Relaxed structures from a DFT study of B on Ge's site at the perfect screw dislocation in Ge (Fd-3m)

They can include metastable forms and reference structures, such as a clean host or a free molecule. Learned potentials proposed many of the starting structures, and made any amorphous part.

The defect in the dipole's cell (BGe575, charge -1), relaxed in r2SCAN:
576
Lattice="21.2816 -19.7002 2.0054 20.7081 19.7002 -2.014 0 0 16.0607" pbc="T T T"
Ge 30.173 10.246 -1.006
Ge 27.84 9.469 -0.774
Ge 13.866 6.91 -0.658
Ge 13.868 9.368 -0.722
Ge 25.524 6.191 -0.562
Ge 16.185 10.212 -0.582
Ge 23.174 10.286 -0.567
Ge 25.486 13.588 -0.608
Ge 18.553 6.141 -0.487
Ge 20.868 6.984 -0.478
Ge 20.855 9.444 -0.522
Ge 16.179 12.673 -0.545
Ge 23.164 12.748 -0.515
Ge 18.495 13.51 -0.471
Ge 18.588 3.682 -0.341
Ge 18.466 15.968 -0.334
Ge 20.774 16.822 -0.314
Ge 20.715 19.278 -0.059
Ge 16.45 0.381 -0.031
Ge 40.811 0.405 -0.001
Ge 14.192 -0.474 0.051
Ge 5.835 0.472 0.084
Ge 30.064 0.55 0.271
Ge 25.821 -3.644 0.444
Ge 14.118 -2.939 0.375
Ge 5.714 2.921 0.373
Ge 36.073 3.621 0.393
Ge 33.761 2.749 0.513
Ge 8.046 3.673 0.629
Ge 11.827 -6.298 0.746
Ge 11.837 -3.877 0.668
Ge 28.169 -2.815 0.666
Ge 8.046 6.153 0.734
Ge 30.472 -6.952 0.895
Ge 31.352 6.963 0.875
Ge 31.359 9.425 0.949
Ge 30.465 -9.422 0.96
Ge 10.36 9.425 1.016
Ge 9.473 -6.992 1.082
Ge 10.36 6.958 1.093
Ge 29.002 6.257 1.218
Ge 12.696 10.201 1.238
Ge 32.763 -6.088 1.266
Ge 28.998 3.832 1.3
Ge 26.678 10.285 1.284
Ge 26.674 12.754 1.346
Ge 7.062 -2.776 1.438
Ge 12.754 2.8 1.406
Ge 15.049 6.113 1.4
Ge 17.359 9.406 1.442
Ge 24.349 9.47 1.422
Ge 15.001 13.491 1.446
Ge 22.042 6.168 1.538
Ge 17.37 6.946 1.493
Ge 24.358 7.01 1.456
Ge 19.677 10.246 1.485
Ge 19.664 12.705 1.53
Ge 21.979 13.547 1.519
Ge 4.746 -3.643 1.562
Ge 32.654 -3.592 1.593
Ge 35.046 -2.943 1.621
Ge 26.711 2.911 1.587
Ge 15.071 3.65 1.552
Ge 10.755 -0.568 1.674
Ge 19.763 2.858 1.703
Ge 22.07 3.708 1.678
Ge 21.943 16.004 1.663
Ge 34.997 -0.494 1.875
Ge 26.647 0.448 1.91
Ge 17.544 -0.452 2.039
Ge 24.387 -0.4 1.998
Ge 2.289 0.438 1.986
Ge 12.972 0.371 1.965
Ge 19.846 0.404 1.984
Ge 37.307 0.374 1.976
Ge 6.973 -0.34 2.115
Ge 20.038 -16.839 2.272
Ge 22.345 -15.98 2.296
Ge 22.251 -3.697 2.309
Ge 17.6 -2.91 2.281
Ge 22.325 -13.52 2.433
Ge 19.961 -6.999 2.441
Ge 15.291 -3.756 2.385
Ge 24.561 -2.846 2.356
Ge 37.253 2.819 2.351
Ge 4.542 3.742 2.387
Ge 17.656 -12.766 2.474
Ge 24.641 -12.673 2.512
Ge 17.65 -10.304 2.527
Ge 24.65 -10.208 2.548
Ge 19.968 -9.459 2.485
Ge 15.303 -6.214 2.524
Ge 22.276 -6.154 2.454
Ge 15.336 -13.611 2.564
Ge 26.996 -6.884 2.631
Ge 10.626 -2.894 2.614
Ge 32.551 3.629 2.647
Ge 12.986 -9.501 2.734
Ge 26.97 -9.351 2.69
Ge 12.99 -7.05 2.741
Ge 29.337 -6.063 2.841
Ge 29.62 -3.583 2.839
Ge 9.2 3.008 2.764
Ge 32.545 6.099 2.799
Ge 30.143 0.526 2.893
Ge 9.103 0.597 3.047
Ge 30.175 10.262 3.015
Ge 33.969 -7.047 3.234
Ge 8.299 -6.133 3.162
Ge 30.218 2.943 3.207
Ge 11.548 6.118 3.173
Ge 8.314 -3.657 3.282
Ge 11.552 3.646 3.316
Ge 27.847 7.012 3.284
Ge 13.86 9.407 3.3
Ge 27.845 9.473 3.271
B 31.653 -2.931 3.374
Ge 13.871 6.94 3.366
Ge 16.186 10.22 3.433
Ge 23.171 10.277 3.446
Ge 25.482 13.575 3.395
Ge 18.545 6.133 3.526
Ge 25.524 6.196 3.461
Ge 20.863 6.977 3.533
Ge 20.852 9.437 3.49
Ge 16.172 12.68 3.464
Ge 23.162 12.738 3.497
Ge 18.489 13.518 3.545
Ge 36.27 -3.749 3.596
Ge 3.54 -2.838 3.631
Ge 16.264 2.821 3.62
Ge 25.545 3.738 3.589
Ge 38.58 -2.914 3.697
Ge 23.239 2.892 3.709
Ge 18.577 3.673 3.67
Ge 18.462 15.978 3.685
Ge 20.769 16.826 3.709
Ge 38.533 -0.456 3.93
Ge 27.993 -0.35 3.859
Ge 3.377 -0.393 3.984
Ge 21.011 -0.421 4.024
Ge 33.911 0.305 3.986
Ge 16.311 0.374 3.991
Ge 23.294 0.438 3.991
Ge 40.833 0.4 3.987
Ge 20.69 19.28 3.986
Ge 31.77 -0.873 4.084
Ge 13.992 -0.489 4.101
Ge 5.636 0.459 4.066
Ge 23.52 -16.808 4.275
Ge 18.858 -16.029 4.316
Ge 18.772 -3.73 4.306
Ge 21.081 -2.877 4.283
Ge 18.793 -6.189 4.442
Ge 25.792 -3.64 4.415
Ge 14.115 -2.938 4.389
Ge 5.712 2.924 4.39
Ge 36.042 3.612 4.423
Ge 18.833 -13.569 4.46
Ge 25.808 -13.5 4.521
Ge 21.15 -12.719 4.451
Ge 21.145 -10.258 4.494
Ge 23.465 -9.413 4.538
Ge 16.478 -7.031 4.519
Ge 23.463 -6.951 4.486
Ge 28.12 -2.784 4.539
Ge 14.164 -12.795 4.622
Ge 16.48 -9.492 4.552
Ge 25.785 -6.106 4.587
Ge 11.781 -3.689 4.644
Ge 33.717 2.747 4.559
Ge 28.128 -12.682 4.696
Ge 14.165 -10.338 4.691
Ge 28.133 -10.224 4.712
Ge 11.782 -6.169 4.748
Ge 7.991 3.862 4.686
Ge 8.002 6.283 4.765
Ge 30.476 -6.987 4.896
Ge 31.357 6.943 4.876
Ge 30.46 -9.444 4.974
Ge 10.364 9.433 5.031
Ge 31.356 9.411 4.957
Ge 9.467 -6.971 5.109
Ge 32.685 -3.796 5.086
Ge 10.357 6.972 5.103
Ge 32.808 -6.23 5.199
Ge 29.045 6.131 5.234
Ge 29.053 3.647 5.332
Ge 12.683 10.244 5.271
Ge 26.659 10.311 5.298
Ge 7.073 -2.818 5.42
Ge 15.048 6.097 5.413
Ge 24.343 9.47 5.439
Ge 26.657 12.768 5.366
Ge 12.764 2.763 5.454
Ge 17.369 6.941 5.509
Ge 24.349 7.01 5.473
Ge 17.358 9.404 5.456
Ge 19.679 10.244 5.498
Ge 19.667 12.705 5.54
Ge 15.003 13.494 5.466
Ge 21.985 13.55 5.53
Ge 4.753 -3.663 5.563
Ge 35.019 -2.955 5.563
Ge 26.716 2.912 5.6
Ge 15.08 3.628 5.572
Ge 22.033 6.172 5.552
Ge 9.072 0.551 5.69
Ge 19.755 2.86 5.714
Ge 22.061 3.713 5.689
Ge 21.955 16.01 5.674
Ge 35.168 -0.497 5.899
Ge 26.846 0.464 5.886
Ge 17.538 -0.454 6.004
Ge 6.856 -0.388 5.979
Ge 24.525 -0.391 6.002
Ge 19.823 0.404 5.972
Ge 37.424 0.365 5.994
Ge 12.855 0.327 6.129
Ge 2.284 0.435 6.055
Ge 20.044 -16.846 6.281
Ge 22.349 -15.995 6.306
Ge 22.271 -3.687 6.321
Ge 17.592 -2.91 6.286
Ge 22.327 -13.534 6.446
Ge 15.287 -3.761 6.403
Ge 24.592 -2.838 6.368
Ge 37.269 2.809 6.353
Ge 4.539 3.741 6.4
Ge 17.648 -12.768 6.493
Ge 24.641 -12.69 6.526
Ge 17.649 -10.304 6.544
Ge 19.968 -9.457 6.502
Ge 19.965 -6.996 6.46
Ge 15.302 -6.22 6.53
Ge 22.283 -6.149 6.469
Ge 15.328 -13.619 6.592
Ge 24.635 -10.231 6.561
Ge 26.959 -6.949 6.635
Ge 9.202 2.876 6.631
Ge 12.979 -9.501 6.717
Ge 26.96 -9.415 6.697
Ge 12.98 -7.039 6.704
Ge 29.273 -3.654 6.699
Ge 32.499 3.624 6.697
Ge 29.28 -6.127 6.824
Ge 10.628 -3.021 6.778
Ge 31.692 -0.639 6.825
Ge 32.522 6.101 6.822
Ge 30.173 10.247 7.023
Ge 10.726 -0.611 7.062
Ge 8.278 -6.128 7.188
Ge 31.636 -3.036 7.171
Ge 11.528 6.114 7.181
Ge 27.839 7.017 7.244
Ge 33.956 -6.989 7.277
Ge 8.275 -3.658 7.331
Ge 11.512 3.639 7.3
Ge 13.861 9.384 7.3
Ge 27.84 9.47 7.252
Ge 30.194 2.857 7.37
Ge 13.863 6.921 7.369
Ge 16.183 10.214 7.446
Ge 25.485 13.588 7.423
Ge 18.552 6.142 7.544
Ge 25.524 6.19 7.467
Ge 20.854 9.445 7.509
Ge 23.173 10.286 7.464
Ge 16.176 12.675 7.478
Ge 23.163 12.748 7.516
Ge 36.228 -3.751 7.572
Ge 3.562 -2.842 7.637
Ge 16.282 2.831 7.648
Ge 25.541 3.733 7.605
Ge 20.868 6.985 7.553
Ge 18.493 13.511 7.557
Ge 38.547 -2.913 7.707
Ge 23.232 2.89 7.713
Ge 18.588 3.683 7.69
Ge 18.452 15.97 7.685
Ge 20.765 16.821 7.713
Ge 33.81 0.294 7.837
Ge 38.516 -0.46 7.993
Ge 3.517 -0.393 8.006
Ge 20.988 -0.422 8.01
Ge 27.857 -0.392 8.029
Ge 16.45 0.383 8
Ge 23.29 0.432 7.955
Ge 40.8 0.4 8.028
Ge 20.71 19.277 7.97
Ge 14.192 -0.473 8.082
Ge 5.836 0.472 8.115
Ge 23.513 -16.806 8.301
Ge 18.864 -16.027 8.323
Ge 18.767 -3.726 8.314
Ge 21.077 -2.876 8.289
Ge 30.089 0.52 8.282
Ge 14.12 -2.938 8.406
Ge 5.714 2.921 8.404
Ge 36.062 3.612 8.421
Ge 18.837 -13.569 8.471
Ge 25.809 -13.501 8.546
Ge 21.151 -12.722 8.461
Ge 21.144 -10.263 8.508
Ge 16.469 -7.032 8.535
Ge 23.457 -6.96 8.503
Ge 18.785 -6.187 8.455
Ge 25.761 -3.662 8.452
Ge 33.75 2.733 8.535
Ge 14.145 -12.784 8.639
Ge 16.473 -9.493 8.567
Ge 23.461 -9.419 8.552
Ge 25.778 -6.125 8.6
Ge 28.077 -2.818 8.611
Ge 14.146 -10.313 8.703
Ge 11.839 -3.877 8.698
Ge 8.047 3.673 8.66
Ge 28.122 -12.663 8.765
Ge 28.127 -10.209 8.76
Ge 11.828 -6.297 8.777
Ge 8.046 6.153 8.765
Ge 30.459 -6.966 8.907
Ge 31.351 6.963 8.902
Ge 30.462 -9.433 8.987
Ge 10.357 9.427 9.047
Ge 31.359 9.425 8.978
Ge 9.473 -6.991 9.112
Ge 10.36 6.959 9.125
Ge 28.998 6.267 9.24
Ge 32.774 -6.163 9.26
Ge 32.763 -3.688 9.341
Ge 28.988 3.846 9.316
Ge 12.693 10.204 9.272
Ge 26.678 10.284 9.313
Ge 12.754 2.802 9.437
Ge 15.045 6.122 9.43
Ge 26.674 12.754 9.376
Ge 7.061 -2.776 9.47
Ge 17.368 6.949 9.524
Ge 24.359 7.01 9.486
Ge 17.355 9.409 9.473
Ge 24.349 9.47 9.452
Ge 19.674 10.248 9.515
Ge 15.006 13.488 9.478
Ge 21.975 13.547 9.549
Ge 4.745 -3.643 9.594
Ge 35.094 -2.941 9.611
Ge 26.708 2.916 9.617
Ge 15.07 3.656 9.582
Ge 22.042 6.167 9.568
Ge 19.66 12.707 9.56
Ge 10.755 -0.567 9.705
Ge 19.764 2.858 9.733
Ge 22.071 3.707 9.707
Ge 21.933 16.005 9.693
Ge 34.96 -0.491 9.881
Ge 26.64 0.453 9.944
Ge 24.381 -0.399 10.027
Ge 2.286 0.437 10.016
Ge 12.973 0.372 9.996
Ge 19.847 0.403 10.014
Ge 37.284 0.369 10.004
Ge 17.546 -0.453 10.068
Ge 6.973 -0.34 10.146
Ge 20.033 -16.844 10.3
Ge 22.34 -15.986 10.325
Ge 22.243 -3.698 10.34
Ge 17.606 -2.91 10.311
Ge 15.295 -3.756 10.414
Ge 24.548 -2.845 10.388
Ge 37.249 2.818 10.378
Ge 4.542 3.741 10.417
Ge 22.319 -13.527 10.463
Ge 17.652 -12.771 10.504
Ge 24.634 -12.684 10.542
Ge 19.966 -9.462 10.515
Ge 19.959 -7.001 10.472
Ge 22.274 -6.156 10.484
Ge 15.331 -13.617 10.593
Ge 17.648 -10.308 10.558
Ge 24.635 -10.223 10.578
Ge 15.304 -6.214 10.554
Ge 10.626 -2.893 10.644
Ge 26.952 -9.378 10.721
Ge 26.959 -6.919 10.66
Ge 29.313 -3.652 10.749
Ge 32.547 3.629 10.676
Ge 12.986 -9.501 10.763
Ge 12.991 -7.049 10.77
Ge 9.2 3.009 10.795
Ge 32.545 6.1 10.827
Ge 29.298 -6.125 10.856
Ge 30.108 0.576 10.945
Ge 30.176 10.261 11.044
Ge 9.103 0.598 11.078
Ge 8.299 -6.133 11.192
Ge 30.198 2.987 11.233
Ge 11.548 6.12 11.204
Ge 33.973 -7.042 11.272
Ge 8.315 -3.657 11.312
Ge 11.552 3.648 11.347
Ge 27.846 7.014 11.312
Ge 13.854 9.418 11.341
Ge 27.845 9.475 11.3
Ge 31.626 -2.9 11.404
Ge 13.869 6.947 11.4
Ge 25.482 13.573 11.425
Ge 25.524 6.198 11.492
Ge 20.851 9.437 11.519
Ge 16.184 10.222 11.466
Ge 23.17 10.277 11.476
Ge 16.17 12.681 11.502
Ge 23.161 12.738 11.526
Ge 36.265 -3.754 11.621
Ge 16.264 2.822 11.648
Ge 25.544 3.739 11.621
Ge 18.545 6.133 11.555
Ge 20.863 6.977 11.563
Ge 18.486 13.52 11.578
Ge 38.574 -2.913 11.724
Ge 3.533 -2.839 11.662
Ge 23.239 2.892 11.739
Ge 18.577 3.672 11.7
Ge 18.446 15.98 11.723
Ge 20.758 16.826 11.742
Ge 27.977 -0.348 11.895
Ge 38.523 -0.454 11.957
Ge 3.376 -0.394 12.013
Ge 16.312 0.374 12.02
Ge 23.293 0.437 12.024
Ge 33.962 0.364 12.032
Ge 40.827 0.4 12.015
Ge 20.689 19.281 12.014
Ge 13.993 -0.489 12.13
Ge 21.01 -0.421 12.055
Ge 5.635 0.459 12.096
Ge 23.519 -16.809 12.304
Ge 18.855 -16.031 12.344
Ge 18.775 -3.73 12.34
Ge 21.084 -2.876 12.32
Ge 31.75 -0.577 12.342
Ge 14.117 -2.939 12.418
Ge 5.711 2.924 12.421
Ge 18.831 -13.57 12.489
Ge 21.148 -12.721 12.481
Ge 21.143 -10.259 12.526
Ge 16.48 -7.03 12.549
Ge 23.46 -6.951 12.519
Ge 18.795 -6.189 12.474
Ge 25.754 -3.637 12.465
Ge 36.063 3.641 12.452
Ge 25.807 -13.501 12.552
Ge 16.481 -9.491 12.582
Ge 23.462 -9.415 12.57
Ge 25.78 -6.105 12.622
Ge 28.071 -2.778 12.601
Ge 33.746 2.792 12.592
Ge 14.164 -12.793 12.651
Ge 28.128 -12.683 12.728
Ge 14.165 -10.336 12.72
Ge 28.131 -10.225 12.745
Ge 11.782 -3.689 12.673
Ge 7.991 3.863 12.717
Ge 11.783 -6.17 12.778
Ge 8.002 6.284 12.797
Ge 30.466 -6.976 12.94
Ge 31.358 6.944 12.907
Ge 30.458 -9.438 13.004
Ge 31.357 9.412 12.988
Ge 9.467 -6.971 13.138
Ge 10.356 6.976 13.134
Ge 10.363 9.439 13.067
Ge 32.82 -6.286 13.272
Ge 29.043 6.142 13.268
Ge 12.684 10.242 13.328
Ge 26.661 10.308 13.33
Ge 32.814 -3.868 13.39
Ge 7.071 -2.818 13.449
Ge 29.047 3.664 13.368
Ge 15.048 6.095 13.443
Ge 26.657 12.766 13.397
Ge 12.764 2.762 13.484
Ge 17.369 6.94 13.539
Ge 24.349 7.011 13.504
Ge 17.359 9.403 13.487
Ge 24.343 9.47 13.469
Ge 19.679 10.244 13.528
Ge 15.004 13.493 13.508
Ge 4.751 -3.665 13.592
Ge 35.098 -2.94 13.638
Ge 26.715 2.914 13.634
Ge 15.081 3.626 13.601
Ge 22.034 6.172 13.582
Ge 19.667 12.705 13.571
Ge 21.986 13.55 13.56
Ge 9.071 0.55 13.72
Ge 19.755 2.859 13.744
Ge 22.061 3.713 13.72
Ge 21.954 16.011 13.703
Ge 35.181 -0.475 13.949
Ge 26.843 0.464 13.927
Ge 17.539 -0.455 14.034
Ge 6.855 -0.389 14.009
Ge 24.523 -0.391 14.036
Ge 19.823 0.404 14.003
Ge 37.439 0.374 14.032
Ge 2.283 0.436 14.084
Ge 12.855 0.326 14.159
Ge 20.043 -16.845 14.31
Ge 22.349 -15.994 14.336
Ge 17.592 -2.91 14.318
Ge 15.286 -3.761 14.433
Ge 22.272 -3.684 14.367
Ge 24.593 -2.834 14.432
Ge 37.277 2.819 14.385
Ge 4.539 3.743 14.431
Ge 22.327 -13.533 14.476
Ge 17.658 -12.756 14.523
Ge 19.973 -9.451 14.535
Ge 19.969 -6.991 14.493
Ge 22.287 -6.144 14.505
Ge 15.339 -13.598 14.623
Ge 24.642 -12.687 14.557
Ge 17.654 -10.295 14.575
Ge 24.637 -10.228 14.592
Ge 15.303 -6.219 14.561
Ge 12.979 -9.5 14.747
Ge 26.962 -9.408 14.729
Ge 12.98 -7.039 14.734
Ge 26.961 -6.941 14.671
Ge 9.201 2.875 14.661
Ge 32.51 3.633 14.731
Ge 29.285 -3.641 14.752
Ge 10.627 -3.022 14.807
Ge 29.283 -6.116 14.874
Ge 32.525 6.107 14.855
Ge 31.719 -0.631 14.981
Ge 10.726 -0.612 15.092
Ge 8.278 -6.129 15.217
Ge 11.528 6.112 15.211
Ge 11.512 3.637 15.33
Ge 27.84 7.015 15.282
Ge 33.954 -6.992 15.366
Ge 8.275 -3.659 15.36
Ge 31.633 -3.032 15.36
Ge 30.199 2.871 15.397
Ge 25.54 3.734 15.639
Ge 36.232 -3.753 15.662
Ge 3.561 -2.842 15.666
Ge 16.282 2.829 15.677
Ge 23.232 2.89 15.745
Ge 38.549 -2.911 15.764
Ge 33.849 0.314 15.907
Ge 38.53 -0.456 16.029
Ge 3.517 -0.393 16.035
Ge 20.988 -0.421 16.043
Ge 23.29 0.433 15.989
Ge 27.861 -0.412 16.059
Ge 23.513 -16.805 16.331
Ge 18.764 -3.724 16.348
Ge 21.072 -2.875 16.327
Ge 18.872 -16.021 16.355
Ge 18.842 -13.563 16.502
Ge 21.156 -12.716 16.492
Ge 21.151 -10.257 16.539
Ge 23.469 -6.95 16.537
Ge 18.786 -6.185 16.487
Ge 25.811 -13.497 16.577
Ge 16.475 -9.49 16.599
Ge 23.469 -9.411 16.584
Ge 16.47 -7.03 16.566
Ge 25.792 -6.108 16.639
Ge 14.149 -12.778 16.671
Ge 14.148 -10.309 16.734
Ge 28.124 -12.657 16.796
Ge 28.131 -10.202 16.791
